Relaxed structures: P42/mnm Bi2MgO6(110) on F-43m ZnSe(110)

1 cell of Bi2MgO6(110) on 3 of ZnSe(110), with [1-10] along [1-1-2]; the film is strained by +1.3% and +0.1% in the plane and +0.2% along its normal. The learned potential PET-MAD placed the film on the substrate, for up to three pairs of terminations. DFT then relaxed up to 6 Å on each side of the interface, with the rest of the substrate held and the rest of the film rigid, and the same atoms of each slab alone.

The interface (28 Bi, 14 Mg, 84 O, 30 Se and 30 Zn atoms), relaxed in r2SCAN+rVV10:
186
Lattice="3.9914 5.6447 0 -7.9828 5.6447 0 0 0 57.6" pbc="T T F"
Se -3.995 4.356 7.298
Se -0.003 4.356 7.298
Se -3.995 10.001 7.298
Zn -2 3.236 7.93
Zn 1.991 3.236 7.93
Zn -2 8.88 7.93
Zn -3.991 5.633 9.367
Zn 0.001 5.633 9.367
Zn -3.991 11.277 9.367
Se -5.988 7.052 9.468
Se -1.996 7.052 9.468
Se 1.995 7.052 9.468
Se -3.991 4.252 11.423
Se 0 4.252 11.423
Se -3.991 9.897 11.423
Zn -1.994 2.833 11.466
Zn 1.997 2.833 11.466
Zn -1.994 8.478 11.466
Zn 0 0 13.436
Se -1.996 1.411 13.436
Zn -3.991 5.645 13.436
Zn 0 5.645 13.436
Se -5.987 7.056 13.436
Se -1.996 7.056 13.436
Zn -1.996 2.822 15.432
Zn 1.996 2.822 15.432
Se -3.991 4.234 15.432
Se 0 4.234 15.432
Zn -1.996 8.467 15.432
Se -3.991 9.878 15.432
Zn 0 0 17.427
Se -1.996 1.411 17.427
Zn -3.991 5.645 17.427
Zn 0 5.645 17.427
Se -5.987 7.056 17.427
Se -1.996 7.056 17.427
Zn -1.996 2.822 19.423
Zn 1.996 2.822 19.423
Se -3.991 4.234 19.423
Se 0 4.234 19.423
Zn -1.996 8.467 19.423
Se -3.991 9.878 19.423
Zn -7.942 5.688 21.382
Zn -0.03 5.667 21.398
Se -2.039 7.04 21.436
Se -5.949 7.079 21.377
Se -1.996 1.415 21.453
Zn -4.009 5.592 21.455
Zn -5.857 8.516 23.326
Zn -2.036 2.898 23.419
Se -4.088 4.141 23.421
Se 0.021 4.208 23.375
Se -3.914 9.999 23.4
Zn -2.094 8.368 23.512
Zn -0.171 5.837 25.115
Zn -7.604 5.928 25.209
Se 1.997 6.935 25.371
Se -5.764 7.412 25.37
Zn -4.297 5.445 25.496
Se -2.238 6.87 25.462
O -4.675 4.152 26.884
O -1.921 2.095 26.968
O -7.466 5.605 27.09
O 0.627 2.672 28.345
Mg -3.375 3.071 28.284
O -2.252 4.806 28.281
Bi -0.004 4.819 28.271
O -4.744 6.662 28.316
O -0.569 7.031 28.318
O -3.243 8.812 28.291
Bi -5.928 4.87 28.354
O 2.193 5 28.386
Bi -2.629 6.832 28.448
Bi -0.63 1.05 28.54
Mg -5.312 8.629 28.485
O -2.028 2.137 29.646
O -4.662 3.902 29.686
O -7.199 5.762 29.767
O -0.028 4.863 30.403
O -2.649 6.794 30.509
O -5.308 8.646 30.476
O 0.104 2.207 31.748
O 2.554 5.693 31.708
Bi -2.002 2.084 31.78
Bi -4.67 3.949 31.79
Bi 1.308 3.964 31.764
O -2.554 4.122 31.785
Mg -7.301 5.824 31.809
Mg -1.324 5.827 31.768
O -5.208 5.984 31.803
O -0.113 7.545 31.79
Bi -3.992 7.714 31.83
O -2.774 9.446 31.825
O -0.023 4.884 33.097
O -2.644 6.787 33.094
O -5.325 8.658 33.135
O -2.02 2.06 33.892
O -4.64 3.969 33.89
O -7.323 5.835 33.853
Bi -0.673 1.135 35.203
O 0.562 2.865 35.204
Mg -3.331 3.014 35.201
O -2.121 4.729 35.201
Bi -5.991 4.888 35.202
Bi 0.001 4.891 35.203
O 2.101 5.042 35.206
O -4.77 6.626 35.202
Bi -2.67 6.776 35.201
O -0.549 6.938 35.201
Mg -5.326 8.659 35.202
O -3.232 8.803 35.202
O -2.018 2.062 36.514
O -4.64 3.965 36.512
O -7.321 5.836 36.553
O -0.024 4.882 37.309
O -2.644 6.791 37.308
O -5.327 8.658 37.27
Bi -1.994 2.069 38.621
O 0.105 2.22 38.624
Bi -4.665 3.954 38.619
Bi 1.323 3.958 38.621
O -2.545 4.116 38.619
O 2.558 5.687 38.622
Mg -7.322 5.837 38.62
Mg -1.335 5.836 38.619
O -5.227 5.981 38.62
O -0.125 7.551 38.618
Bi -3.995 7.71 38.62
O -2.775 9.448 38.62
O -0.023 4.884 39.932
O -2.644 6.787 39.93
O -5.325 8.658 39.971
O -2.02 2.06 40.727
O -4.64 3.969 40.726
O -7.323 5.835 40.688
Bi -0.673 1.135 42.039
O 0.562 2.865 42.04
Mg -3.331 3.014 42.037
O -2.121 4.729 42.036
Bi -5.991 4.888 42.038
Bi 0.001 4.891 42.039
O 2.101 5.042 42.042
O -4.77 6.626 42.037
Bi -2.67 6.776 42.037
O -0.549 6.938 42.037
Mg -5.326 8.659 42.038
O -3.232 8.803 42.038
O -4.64 3.965 43.348
O -2.018 2.062 43.35
O -7.321 5.836 43.388
O -0.024 4.882 44.145
O -2.644 6.791 44.144
O -5.327 8.658 44.106
Bi 1.327 3.951 45.409
O -2.546 4.124 45.443
Mg -1.337 5.833 45.402
O -0.125 7.54 45.44
Bi -3.998 7.717 45.409
Bi -1.999 2.07 45.475
O 0.123 2.22 45.473
Bi -4.663 3.951 45.473
O 2.556 5.661 45.467
Mg -7.324 5.834 45.504
O -5.225 6.005 45.471
O -2.795 9.447 45.465
O -0.033 4.914 46.746
O -2.634 6.756 46.744
O -5.324 8.659 46.772
O -2 2.058 47.569
O -4.673 3.946 47.567
O -7.325 5.827 47.619
Bi 0.018 4.869 48.775
Bi -2.697 6.784 48.774
Mg -5.331 8.65 48.754
Bi -0.684 1.132 49.016
O 0.603 2.89 49.017
Mg -3.338 3.002 49.022
Bi -5.984 4.878 49.015
O 2.077 4.973 49.027
O -4.758 6.68 49.008
O -3.281 8.762 49.026
O -2.102 4.746 49.108
O -0.582 6.901 49.129
O -1.996 2.05 50.197
O -4.675 3.958 50.197
O -7.325 5.827 50.296

The strained slab of P42/mnm Bi2MgO6(110) alone (28 Bi, 14 Mg and 84 O atoms), relaxed in r2SCAN+rVV10:
126
Lattice="3.9914 5.6447 0 -7.9828 5.6447 0 0 0 38.4" pbc="T T F"
O -7.331 5.845 7.509
O -2.011 2.083 7.636
O -4.668 3.962 7.636
O -2.107 4.766 8.734
O -0.581 6.924 8.732
Bi -0.694 1.152 8.789
O 0.594 2.91 8.812
Mg -3.339 3.022 8.833
Bi -5.986 4.894 8.789
O 2.069 4.996 8.81
O -4.758 6.694 8.811
O -3.282 8.78 8.811
Bi 0.01 4.888 9.042
Bi -2.699 6.803 9.042
Mg -5.336 8.668 9.054
O -7.331 5.846 10.19
O -2 2.076 10.269
O -4.678 3.97 10.268
O -5.334 8.67 11.043
O -0.039 4.925 11.073
O -2.646 6.77 11.072
Bi -2.007 2.083 12.345
Bi -4.67 3.968 12.344
Mg -7.33 5.848 12.303
O 0.118 2.235 12.361
Bi 1.32 3.964 12.406
O -2.551 4.138 12.382
O 2.547 5.673 12.36
Mg -1.342 5.848 12.417
O -5.232 6.023 12.358
O -0.133 7.557 12.384
Bi -4.004 7.732 12.405
O -2.803 9.461 12.361
O -0.03 4.898 13.677
O -2.652 6.801 13.674
O -5.332 8.672 13.715
O -7.33 5.85 14.432
O -2.027 2.074 14.472
O -4.647 3.983 14.47
Bi -0.68 1.149 15.783
O 0.555 2.879 15.784
Mg -3.338 3.027 15.781
O -2.128 4.742 15.78
Bi -5.998 4.902 15.782
Bi -0.006 4.905 15.783
O 2.093 5.056 15.786
O -4.778 6.64 15.782
Bi -2.677 6.79 15.781
O -0.557 6.952 15.781
Mg -5.333 8.673 15.782
O -3.239 8.817 15.782
O -2.026 2.076 17.094
O -4.647 3.978 17.092
O -7.328 5.85 17.133
O -0.031 4.896 17.89
O -2.652 6.805 17.888
O -5.335 8.672 17.85
Bi -2.002 2.083 19.201
O 0.098 2.234 19.204
Bi -4.673 3.968 19.199
Bi 1.316 3.972 19.201
O -2.552 4.13 19.199
O 2.55 5.701 19.202
Mg -1.343 5.85 19.199
Mg -7.329 5.851 19.2
O -5.235 5.995 19.2
O -0.132 7.565 19.198
Bi -4.003 7.724 19.2
O -2.782 9.462 19.2
O -0.03 4.898 20.512
O -2.652 6.801 20.51
O -5.332 8.672 20.55
O -2.027 2.074 21.307
O -4.647 3.983 21.306
O -7.33 5.85 21.268
Bi -0.68 1.149 22.619
O 0.555 2.879 22.62
Mg -3.338 3.027 22.617
O -2.128 4.742 22.616
Bi -5.998 4.902 22.617
Bi -0.006 4.905 22.619
O 2.093 5.056 22.622
O -4.778 6.64 22.617
Bi -2.677 6.79 22.617
O -0.557 6.952 22.617
Mg -5.333 8.673 22.618
O -3.239 8.817 22.617
O -2.026 2.076 23.93
O -4.647 3.978 23.928
O -7.328 5.85 23.968
O -0.031 4.896 24.725
O -2.652 6.805 24.724
O -5.335 8.672 24.686
Bi 1.32 3.965 25.989
O -2.553 4.138 26.023
O 2.548 5.675 26.047
Mg -1.345 5.847 25.982
O -0.133 7.554 26.02
Bi -4.005 7.731 25.988
O -2.802 9.461 26.045
Bi -2.007 2.084 26.055
O 0.116 2.233 26.053
Bi -4.671 3.965 26.053
Mg -7.331 5.848 26.084
O -5.233 6.019 26.051
O -0.04 4.928 27.326
O -2.642 6.771 27.324
O -5.331 8.673 27.352
O -2.007 2.071 28.149
O -4.68 3.96 28.147
O -7.332 5.841 28.199
Mg -5.338 8.664 29.333
Bi 0.011 4.883 29.355
Bi -2.704 6.798 29.354
Bi -0.692 1.146 29.596
O 0.596 2.904 29.597
Mg -3.346 3.016 29.602
Bi -5.991 4.892 29.595
O 2.07 4.987 29.607
O -4.765 6.694 29.588
O -3.289 8.776 29.606
O -2.109 4.76 29.688
O -0.589 6.915 29.709
O -2.003 2.064 30.777
O -4.682 3.972 30.777
O -7.332 5.841 30.875
